Relaxed structures: I4/mcm Nb5Si3(101) on Cmcm Ta3N5(001)

1 cell of Nb5Si3(101) on 3 of Ta3N5(001), with [1-1-1] along [310]; the film is strained by +3.5% and +2.1% in the plane and −2.0% along its normal. The learned potential PET-MAD placed the film on the substrate, for up to three pairs of terminations. DFT then relaxed up to 6 Å on each side of the interface, with the rest of the substrate held and the rest of the film rigid, and the same atoms of each slab alone.

The strained slab of I4/mcm Nb5Si3(101) alone (30 Nb and 18 Si atoms), relaxed in r2SCAN+rVV10:
48
Lattice="5.811 5.1202 0 -5.811 5.1202 0 0 0 25.6" pbc="T T F"
Nb -3.698 3.763 6.63
Nb 0.71 4.346 7.457
Si -0.042 9.99 7.503
Si 2.125 6.531 7.588
Nb -3.939 6.656 7.665
Nb -0.442 7.32 7.802
Nb -1.113 2.19 7.998
Si -1.779 4.915 7.964
Nb 3.386 4.349 8.594
Nb -3.863 3.686 9.229
Si 1.214 3.134 9.694
Nb 0.731 5.856 9.863
Nb -2.53 6.629 9.864
Si 3.272 6.6 9.99
Nb 0.067 0.714 10.145
Si -0.459 8.303 10.351
Nb -1.224 3.729 10.655
Nb 3.178 4.398 11.469
Si -3.416 4.956 11.81
Nb 1.873 7.419 12.073
Si -1.338 1.529 12.194
Nb -1.336 6.625 12.194
Nb 1.262 2.298 12.317
Si 0.762 4.953 12.553
Nb -0.044 9.53 12.941
Nb -1.449 3.756 13.658
Si 3.554 3.211 14.048
Nb 3.052 5.858 14.259
Si -0.138 1.507 14.373
Nb -0.143 6.665 14.415
Nb -3.345 5.858 14.519
Si 1.946 8.336 14.765
Nb 1.135 3.767 15.146
Nb -0.269 9.554 15.869
Si -1.102 4.954 16.215
Nb -1.582 2.282 16.399
Si 1.061 1.53 16.575
Nb 1.07 6.621 16.658
Nb -2.154 7.426 16.75
Si 3.127 4.968 16.974
Nb -3.501 4.369 17.429
Nb 0.882 3.824 17.965
Si 0.046 8.325 18.4
Nb -0.514 0.794 18.481
Nb -1.067 5.87 18.725
Si -3.711 6.639 18.801
Nb 2.269 6.695 18.831
Si -1.524 3.227 18.93

The interface (75 N, 30 Nb, 18 Si and 45 Ta atoms), relaxed in r2SCAN+rVV10:
168
Lattice="5.811 5.1202 0 -5.811 5.1202 0 0 0 51.2" pbc="T T F"
N -1.94 2.02 6.562
N 1.934 2.02 6.562
N -0.003 7.14 6.562
Ta -0.003 1.461 6.828
Ta -1.94 6.581 6.828
Ta 1.934 6.581 6.828
N -1.939 4.817 7.285
N 1.935 4.817 7.285
N -0.002 9.937 7.285
Ta -1.938 3.241 8.388
Ta 1.936 3.241 8.388
Ta -0.001 8.361 8.388
N -0.001 2.507 8.497
N -1.938 7.627 8.497
N 1.936 7.627 8.497
N -1.935 4.658 9.896
N 1.939 4.658 9.896
N 0.002 9.778 9.896
N -1.938 1.987 10.299
N 1.937 1.987 10.299
N -0.001 7.107 10.299
Ta 0.002 1.381 10.497
Ta -1.935 6.501 10.497
Ta 1.939 6.501 10.497
Ta -1.937 3.752 11.71
Ta 1.937 3.752 11.71
Ta 0 8.872 11.71
N 0 3.158 11.85
N -1.937 8.278 11.85
N 1.937 8.278 11.85
N 0 0.482 12.317
N -1.937 5.602 12.317
N 1.937 5.602 12.317
Ta 0 2.016 13.661
N -1.937 2.694 13.661
N 1.937 2.694 13.661
Ta -1.937 7.136 13.661
Ta 1.937 7.136 13.661
N 0 7.814 13.661
N 0 0.482 15.005
N -1.937 5.602 15.005
N 1.937 5.602 15.005
N 0 3.158 15.472
N -1.937 8.278 15.472
N 1.937 8.278 15.472
Ta -1.937 3.752 15.612
Ta 1.937 3.752 15.612
Ta 0 8.872 15.612
Ta 0 1.369 16.846
Ta -1.937 6.489 16.846
Ta 1.937 6.489 16.846
N -1.937 1.963 16.985
N 1.937 1.963 16.985
N 0 7.083 16.985
N -1.937 4.639 17.453
N 1.937 4.639 17.453
N 0 9.759 17.453
N 0 2.426 18.797
Ta -1.937 3.104 18.797
Ta 1.937 3.104 18.797
N -1.937 7.547 18.797
N 1.937 7.547 18.797
Ta 0 8.224 18.797
N -1.937 4.639 20.141
N 1.937 4.639 20.141
N 0 9.759 20.141
N -1.937 1.963 20.608
N 1.937 1.963 20.608
N 0 7.083 20.608
Ta 0 1.369 20.748
Ta -1.937 6.489 20.748
Ta 1.937 6.489 20.748
Ta -1.937 3.752 21.982
Ta 1.937 3.752 21.982
Ta 0 8.872 21.982
N 0 3.158 22.122
N -1.937 8.278 22.122
N 1.937 8.278 22.122
N 0 0.482 22.589
N -1.937 5.602 22.589
N 1.937 5.602 22.589
Ta 0 2.016 23.933
N -1.937 2.694 23.933
N 1.937 2.694 23.933
Ta -1.937 7.136 23.933
Ta 1.937 7.136 23.933
N 0 7.814 23.933
N 0 0.482 25.277
N -1.937 5.602 25.277
N 1.937 5.602 25.277
N 0 3.158 25.744
N -1.937 8.278 25.744
N 1.937 8.278 25.744
Ta -1.937 3.752 25.884
Ta 1.937 3.752 25.884
Ta 0 8.872 25.884
Ta -0.008 1.392 27.112
Ta -1.899 6.492 27.104
Ta 1.907 6.492 27.088
N 1.951 1.951 27.247
N 0 7.116 27.236
N -1.95 1.961 27.276
N -1.906 4.643 27.724
N 1.916 4.648 27.709
N -0.036 9.782 27.747
N 1.86 7.603 29.043
N 0.006 2.516 29.084
Ta -1.915 3.135 29.074
Ta 1.975 3.067 29.051
N -1.854 7.45 29.106
Ta 0 8.371 29.154
N 2.107 4.522 30.387
N -2.101 4.558 30.483
N 0.098 9.853 30.503
Ta 1.927 6.374 30.699
N -1.985 1.847 30.778
N 1.983 1.988 30.803
Ta -1.923 6.42 30.933
Ta 0.041 1.473 31.071
N 0.018 7.11 31.186
Nb -2.465 3.536 32.28
Nb 2.421 3.601 32.274
Nb -0.494 8.911 32.254
Si -0.041 4.092 32.643
Si 3.71 5.927 32.695
Si -3.47 5.891 33.187
Nb 1.162 6.384 33.383
Nb -0.076 1.794 33.999
Nb 1.093 9.156 34.539
Si -0.937 7.446 34.627
Si 1.194 4.051 34.736
Nb -1.449 4.802 34.689
Nb 3.772 4.742 34.99
Si -2.571 2.339 35.068
Nb -3.347 6.941 35.595
Nb 1.065 6.288 36.257
Si 0.226 0.571 36.547
Nb -0.262 3.258 36.854
Nb -3.478 4.07 36.923
Si 2.328 4.046 37.019
Nb -0.841 8.386 37.161
Si -1.36 5.749 37.352
Nb 3.646 6.293 37.74
Nb -3.57 6.946 38.457
Si 1.433 7.492 38.846
Nb 0.928 4.839 39.081
Nb -2.28 4.044 39.203
Si 3.529 4.068 39.204
Nb 0.319 9.957 39.326
Si -0.179 2.372 39.563
Nb -0.979 6.941 39.901
Nb 3.428 6.273 40.713
Si -3.156 5.733 41.02
Nb 2.126 3.264 41.241
Si -1.071 9.146 41.379
Nb -1.061 4.067 41.477
Nb 1.485 8.399 41.528
Si 0.991 5.678 41.692
Nb 0.242 1.14 42.155
Nb -1.187 6.9 42.776
Si -1.891 2.396 43.354
Nb 3.295 4.802 43.35
Nb -3.196 4.802 43.572
Nb 0.331 4.086 43.711
Si 0.054 9.088 43.786
Si 2.238 2.311 43.889
Nb 1.458 6.882 43.922
Nb 0.042 1.214 44.728

The strained slab of I4/mcm Nb5Si3(101) alone (30 Nb and 18 Si atoms), relaxed in r2SCAN+rVV10:
48
Lattice="5.811 5.1202 0 -5.811 5.1202 0 0 0 25.6" pbc="T T F"
Si 3.615 5.953 6.656
Nb -0.226 9.465 6.747
Nb -2.555 3.481 6.84
Si 0.025 4.202 6.757
Nb 2.598 3.492 7.056
Si -3.669 5.903 7.18
Nb 1.257 6.414 7.678
Nb -0.146 1.907 8.142
Si -0.987 7.638 8.601
Nb -1.488 4.963 8.831
Nb 1.11 9.256 8.851
Si 1.096 4.161 9.003
Nb 3.717 4.937 9.165
Si -2.546 2.478 9.358
Nb -3.382 7.07 9.714
Nb 1.037 6.388 10.447
Si 0.229 0.706 10.795
Nb -0.293 3.361 11.065
Si 2.312 4.135 11.211
Nb -3.499 4.183 11.179
Nb -0.886 8.489 11.33
Si -1.369 5.84 11.557
Nb 3.636 6.383 11.944
Nb -3.579 7.037 12.662
Si 1.424 7.582 13.051
Nb 0.919 4.93 13.286
Nb -2.29 4.135 13.408
Si 3.519 4.159 13.409
Nb -5.501 4.927 13.531
Si -0.189 2.463 13.768
Nb -0.988 7.032 14.106
Nb 3.419 6.364 14.918
Si -3.165 5.824 15.225
Nb 2.117 3.355 15.446
Si -1.08 9.237 15.584
Nb -1.07 4.158 15.681
Nb 1.476 8.49 15.733
Si 0.982 5.769 15.897
Nb 0.233 1.23 16.36
Nb -1.196 6.99 16.981
Si -1.9 2.487 17.559
Nb 3.286 4.893 17.555
Nb -3.205 4.893 17.777
Nb 0.321 4.176 17.916
Si 0.044 9.178 17.991
Si 2.229 2.401 18.094
Nb 1.449 6.973 18.127
Nb 0.033 1.305 18.933

The interface (75 N, 30 Nb, 18 Si and 45 Ta atoms), relaxed in r2SCAN+rVV10:
168
Lattice="5.811 5.1202 0 -5.811 5.1202 0 0 0 51.2" pbc="T T F"
N -1.94 2.02 6.692
N 1.934 2.02 6.692
N -0.003 7.14 6.692
Ta -0.003 1.461 6.958
Ta -1.94 6.581 6.958
Ta 1.934 6.581 6.958
N -1.939 4.817 7.415
N 1.935 4.817 7.415
N -0.002 9.937 7.415
Ta -1.938 3.241 8.518
Ta 1.936 3.241 8.518
Ta -0.001 8.361 8.518
N -0.001 2.507 8.627
N -1.938 7.627 8.627
N 1.936 7.627 8.627
N -1.935 4.658 10.026
N 1.939 4.658 10.026
N 0.002 9.778 10.026
N -1.938 1.987 10.429
N 1.937 1.987 10.429
N -0.001 7.107 10.429
Ta 0.002 1.381 10.627
Ta -1.935 6.501 10.627
Ta 1.939 6.501 10.627
Ta -1.937 3.752 11.84
Ta 1.937 3.752 11.84
Ta 0 8.872 11.84
N 0 3.158 11.98
N -1.937 8.278 11.98
N 1.937 8.278 11.98
N 0 0.482 12.447
N -1.937 5.602 12.447
N 1.937 5.602 12.447
Ta 0 2.016 13.791
N -1.937 2.694 13.791
N 1.937 2.694 13.791
Ta -1.937 7.136 13.791
Ta 1.937 7.136 13.791
N 0 7.814 13.791
N 0 0.482 15.135
N -1.937 5.602 15.135
N 1.937 5.602 15.135
N 0 3.158 15.602
N -1.937 8.278 15.602
N 1.937 8.278 15.602
Ta -1.937 3.752 15.742
Ta 1.937 3.752 15.742
Ta 0 8.872 15.742
Ta 0 1.369 16.976
Ta -1.937 6.489 16.976
Ta 1.937 6.489 16.976
N -1.937 1.963 17.116
N 1.937 1.963 17.116
N 0 7.083 17.116
N -1.937 4.639 17.583
N 1.937 4.639 17.583
N 0 9.759 17.583
N 0 2.426 18.927
Ta -1.937 3.104 18.927
Ta 1.937 3.104 18.927
N -1.937 7.547 18.927
N 1.937 7.547 18.927
Ta 0 8.224 18.927
N -1.937 4.639 20.271
N 1.937 4.639 20.271
N 0 9.759 20.271
N -1.937 1.963 20.738
N 1.937 1.963 20.738
N 0 7.083 20.738
Ta 0 1.369 20.878
Ta -1.937 6.489 20.878
Ta 1.937 6.489 20.878
Ta -1.937 3.752 22.112
Ta 1.937 3.752 22.112
Ta 0 8.872 22.112
N 0 3.158 22.252
N -1.937 8.278 22.252
N 1.937 8.278 22.252
N 0 0.482 22.719
N -1.937 5.602 22.719
N 1.937 5.602 22.719
Ta 0 2.016 24.063
N -1.937 2.694 24.063
N 1.937 2.694 24.063
Ta -1.937 7.136 24.063
Ta 1.937 7.136 24.063
N 0 7.814 24.063
N 0 0.482 25.407
N -1.937 5.602 25.407
N 1.937 5.602 25.407
N 0 3.158 25.874
N -1.937 8.278 25.874
N 1.937 8.278 25.874
Ta -1.937 3.752 26.014
Ta 1.937 3.752 26.014
Ta 0 8.872 26.014
Ta 0.004 1.379 27.217
Ta -1.929 6.516 27.226
Ta 1.923 6.505 27.226
N -1.934 1.973 27.379
N 1.938 1.992 27.388
N -0.01 7.091 27.364
N 0.055 9.77 27.832
N -1.929 4.663 27.853
N 1.934 4.673 27.924
N -0.024 2.51 29.146
N 1.933 7.642 29.103
Ta -1.954 3.201 29.203
N -1.929 7.553 29.194
Ta 1.953 3.117 29.275
Ta -0.029 8.306 29.279
N -0.317 9.778 30.497
N -2.039 4.659 30.583
Ta 1.955 6.365 30.743
Ta -0.05 1.329 30.823
N 2.009 4.452 30.786
N 1.896 1.816 30.98
Ta -1.895 6.497 31.02
N 0.094 7.016 31.027
N -1.995 2.031 31.11
Nb -2.666 3.719 32.354
Si 1.898 4.354 32.663
Nb 3.93 6.065 33.026
Nb 1.678 1.678 33.132
Nb 0.739 6.842 33.219
Si -1.73 5.943 33.432
Si 0.6 9.498 33.545
Nb -0.371 3.781 34.019
Nb -1.807 8.37 34.467
Si -2.619 2.583 34.984
Nb -0.503 0.935 35.288
Nb -3.104 5.202 35.397
Si -0.475 6.068 35.432
Nb 2.115 5.288 35.501
Si 1.642 2.6 35.801
Nb 0.794 8.297 36.161
Nb -0.586 3.817 36.872
Si 4.386 4.386 37.173
Nb -1.907 6.869 37.486
Nb 0.666 0.899 37.602
Si 0.709 6.064 37.608
Nb 3.316 6.838 37.732
Si -2.995 4.373 37.968
Nb 2.01 3.829 38.356
Nb 0.605 8.296 39.073
Si -0.203 2.63 39.463
Nb -0.707 5.283 39.697
Nb -3.916 6.078 39.819
Si 1.893 6.053 39.82
Nb 4.495 5.267 39.925
Si -1.826 7.748 40.208
Nb -2.629 3.183 40.522
Nb 1.797 3.855 41.317
Si -4.843 4.387 41.631
Nb 0.449 6.854 41.824
Si 3.1 6.084 41.995
Nb -0.155 1.733 42.132
Nb -2.702 6.051 42.131
Si -0.652 4.433 42.301
Nb -1.421 8.976 42.854
Nb -2.829 3.211 43.389
Si 2.209 2.662 43.919
Nb 1.532 5.364 43.942
Nb -4.835 5.384 44.137
Nb -1.284 5.942 44.331
Si 4.205 6.085 44.317
Si 0.546 7.842 44.339
Nb -0.26 3.222 44.556

The strained slab of I4/mcm Nb5Si3(101) alone (30 Nb and 18 Si atoms), relaxed in r2SCAN+rVV10:
48
Lattice="5.811 5.1202 0 -5.811 5.1202 0 0 0 25.6" pbc="T T F"
Nb -2.97 3.81 6.918
Si 2.053 4.307 7.126
Si -1.621 6.039 7.126
Nb 3.861 6.209 7.141
Nb 1.624 1.606 7.309
Nb 1.014 6.736 7.539
Si 0.391 9.451 7.588
Nb -0.382 3.816 8.093
Nb -1.799 8.275 8.596
Si -2.55 2.607 9.214
Nb -0.496 0.963 9.317
Nb -3.075 5.289 9.353
Si -0.519 6.06 9.485
Nb 2.117 5.299 9.665
Si 1.626 2.628 9.856
Nb 0.802 8.296 10.174
Nb -0.572 3.848 10.957
Si 4.409 4.41 11.248
Nb -1.909 6.893 11.565
Nb 0.663 0.946 11.676
Si 0.681 6.117 11.696
Nb 3.312 6.873 11.817
Si -3 4.408 12.053
Nb 2.006 3.865 12.44
Nb 0.601 8.331 13.157
Si -0.207 2.666 13.547
Nb -0.712 5.318 13.782
Nb -3.92 6.113 13.903
Si 1.889 6.089 13.904
Nb 4.491 5.303 14.009
Si -1.83 7.784 14.292
Nb -2.633 3.218 14.606
Nb 1.793 3.89 15.401
Si -4.847 4.423 15.715
Nb 0.444 6.89 15.908
Si 3.096 6.12 16.079
Nb -0.159 1.769 16.216
Nb -2.706 6.087 16.215
Si -0.656 4.468 16.385
Nb 4.386 3.892 16.938
Nb -2.833 3.247 17.474
Si 2.204 2.697 18.003
Nb 1.527 5.399 18.026
Nb -4.839 5.42 18.221
Nb -1.288 5.978 18.415
Si 4.2 6.121 18.401
Si 0.541 7.878 18.423
Nb -0.264 3.257 18.64
